Relaxed structures: Cmcm Zr3AlN(010) on Pm-3m ZrRu(110)

1 cell of Zr3AlN(010) on 2 of ZrRu(110), with [100] along [001]; the film is strained by +2.5% and −3.2% in the plane and +0.6% along its normal. The learned potential PET-MAD placed the film on the substrate, for up to three pairs of terminations. DFT then relaxed up to 6 Å on each side of the interface, with the rest of the substrate held and the rest of the film rigid, and the same atoms of each slab alone.

The interface (4 Al, 4 N, 10 Ru and 22 Zr atoms), relaxed in r2SCAN+rVV10:
40
Lattice="3.2541 0 0 0 9.204 0 0 0 34.56" pbc="T T F"
Zr 0.007 0 6.732
Zr 0.007 4.602 6.732
Ru 1.634 2.298 6.981
Ru 1.634 6.9 6.981
Zr 0.006 2.301 9.048
Zr 0.006 6.904 9.048
Ru 1.627 4.6 9.068
Ru 1.627 9.202 9.068
Zr 0 0 11.387
Ru 1.627 2.301 11.387
Zr 0 4.602 11.387
Ru 1.627 6.903 11.387
Zr 0 2.301 13.658
Ru 1.628 4.61 13.684
Zr 0 6.903 13.666
Ru 1.628 9.196 13.685
Ru 1.628 2.301 15.874
Ru 1.628 6.903 15.942
Zr 0.002 4.62 16.032
Zr 0.001 9.185 16.033
Al 0.001 2.301 17.836
Al 0.002 6.902 17.958
Zr 1.629 4.679 19.054
Zr 1.629 9.126 19.053
Zr 0.002 2.301 20.559
N 0.002 4.625 20.654
N 0.002 9.18 20.653
Zr 0.002 6.902 21.038
Zr 1.629 0.254 22.165
Zr 1.629 4.347 22.166
Al 0.003 2.298 23.504
Al 1.629 6.905 23.563
Zr 0.002 4.986 25.015
Zr 0.001 8.822 25.017
Zr 1.63 2.303 25.811
N 1.626 0.082 26.5
N 1.628 4.521 26.501
Zr 1.627 6.9 26.959
Zr 0 0.596 27.862
Zr 0.003 4.006 27.862

The strained slab of Cmcm Zr3AlN(010) alone (4 Al, 4 N and 12 Zr atoms), relaxed in r2SCAN+rVV10:
20
Lattice="3.2541 0 0 0 9.204 0 0 0 23.04" pbc="T T F"
Al 0.006 6.902 6.477
Al 1.632 2.3 6.666
Zr 1.633 4.975 7.856
Zr 1.633 8.829 7.854
Zr 0.006 2.3 8.935
N 0.006 4.612 9.316
N 0.006 9.192 9.314
Zr 0.006 6.902 9.822
Zr 1.633 0.335 10.82
Zr 1.633 4.266 10.822
Al 0.006 2.298 12.154
Al 1.633 6.905 12.213
Zr 0.006 4.986 13.666
Zr 0.004 8.823 13.668
Zr 1.634 2.303 14.461
N 1.63 0.083 15.151
N 1.632 4.522 15.151
Zr 1.631 6.9 15.609
Zr 0.004 0.596 16.513
Zr 0.007 4.007 16.513

The interface (4 Al, 4 N, 10 Ru and 22 Zr atoms), relaxed in r2SCAN+rVV10:
40
Lattice="3.2541 0 0 0 9.204 0 0 0 35.84" pbc="T T F"
Zr 0.007 0 7.131
Zr 0.007 4.602 7.131
Ru 1.634 2.298 7.379
Ru 1.634 6.9 7.379
Zr 0.006 2.301 9.447
Zr 0.006 6.904 9.447
Ru 1.627 4.6 9.466
Ru 1.627 9.202 9.466
Zr 0 0 11.786
Ru 1.627 2.301 11.786
Zr 0 4.602 11.786
Ru 1.627 6.903 11.786
Ru 1.605 0 14.073
Zr 3.234 2.268 14.082
Ru 1.611 4.602 14.054
Zr 3.234 6.937 14.082
Ru 1.579 2.289 16.296
Ru 1.579 6.915 16.296
Zr 3.237 4.602 16.353
Zr 3.193 0 16.521
Zr 3.16 2.595 18.611
Zr 3.16 6.609 18.611
Zr 1.539 0.001 19.487
N 1.533 2.314 20.095
N 1.533 6.891 20.095
Zr 1.531 4.603 20.614
Zr 3.159 1.919 21.56
Zr 3.159 7.285 21.559
Al 1.531 0.001 23.014
Al 3.156 4.602 22.957
Zr 1.53 2.637 24.377
Zr 1.528 6.568 24.375
Zr 3.157 9.203 25.404
N 3.155 2.294 25.858
N 3.155 6.904 25.855
Zr 3.155 4.601 26.262
Zr 1.53 1.963 27.349
Zr 1.529 7.234 27.348
Al 1.522 4.601 28.576
Al 3.158 9.2 28.675

The strained slab of Cmcm Zr3AlN(010) alone (4 Al, 4 N and 12 Zr atoms), relaxed in r2SCAN+rVV10:
20
Lattice="3.2541 0 0 0 9.204 0 0 0 23.04" pbc="T T F"
Zr 3.005 2.846 6.545
Zr 3.005 6.359 6.545
Zr 1.378 0 7.383
N 1.378 2.339 7.888
N 1.378 6.866 7.888
Zr 1.378 4.602 8.501
Zr 3.005 1.901 9.373
Zr 3.005 7.302 9.373
Al 1.379 0 10.849
Al 3.005 4.601 10.834
Zr 1.379 2.636 12.213
Zr 1.377 6.567 12.21
Zr 3.006 9.202 13.239
N 3.004 2.294 13.694
N 3.004 6.903 13.691
Zr 3.004 4.6 14.097
Zr 1.379 1.963 15.185
Zr 1.377 7.234 15.183
Al 1.371 4.6 16.412
Al 3.007 9.199 16.511

The interface (4 Al, 4 N, 10 Ru and 22 Zr atoms), relaxed in r2SCAN+rVV10:
40
Lattice="3.2541 0 0 0 9.204 0 0 0 35.84" pbc="T T F"
Zr 0.007 0 6.946
Zr 0.007 4.602 6.946
Ru 1.634 2.298 7.194
Ru 1.634 6.9 7.194
Zr 0.006 2.301 9.262
Ru 1.627 4.6 9.281
Zr 0.006 6.904 9.262
Ru 1.627 9.202 9.281
Zr 0 0 11.601
Ru 1.627 2.301 11.601
Zr 0 4.602 11.601
Ru 1.627 6.903 11.601
Ru 1.626 4.601 13.761
Zr 3.253 2.18 13.918
Zr 3.253 7.023 13.918
Ru 1.626 -0.001 13.98
Zr 3.252 4.601 15.826
Ru 1.625 2.318 16.23
Ru 1.625 6.883 16.231
Zr 3.251 9.202 16.502
Al 1.625 4.597 17.937
Zr 3.252 2.527 18.71
Zr 3.251 6.669 18.708
Zr 1.624 9.199 19.664
N 1.624 2.235 20.256
N 1.624 6.959 20.256
Zr 1.624 4.598 20.768
Zr 3.251 1.915 21.708
Zr 3.251 7.279 21.708
Al 3.252 4.598 23.107
Al 1.624 9.199 23.174
Zr 1.624 2.643 24.555
Zr 1.622 6.551 24.557
Zr 3.252 9.201 25.563
N 3.25 2.278 26.018
N 3.249 6.916 26.018
Zr 3.25 4.596 26.434
Zr 1.624 1.97 27.502
Zr 1.622 7.231 27.5
Al 3.253 9.201 28.898

The strained slab of Cmcm Zr3AlN(010) alone (4 Al, 4 N and 12 Zr atoms), relaxed in r2SCAN+rVV10:
20
Lattice="3.2541 0 0 0 9.204 0 0 0 25.6" pbc="T T F"
Al 1.623 4.595 7.02
Zr 3.25 2.685 8.463
Zr 3.25 6.504 8.463
Zr 1.623 9.196 9.528
N 1.623 2.299 9.901
N 1.623 6.89 9.901
Zr 1.623 4.595 10.392
Zr 3.25 1.918 11.405
Zr 3.25 7.271 11.405
Al 3.251 4.595 12.77
Al 1.623 9.196 12.837
Zr 1.622 2.641 14.219
Zr 1.621 6.549 14.22
Zr 3.251 9.198 15.226
N 3.248 2.275 15.681
N 3.248 6.913 15.681
Zr 3.248 4.593 16.097
Zr 1.623 1.967 17.165
Zr 1.621 7.228 17.163
Al 3.251 9.198 18.561
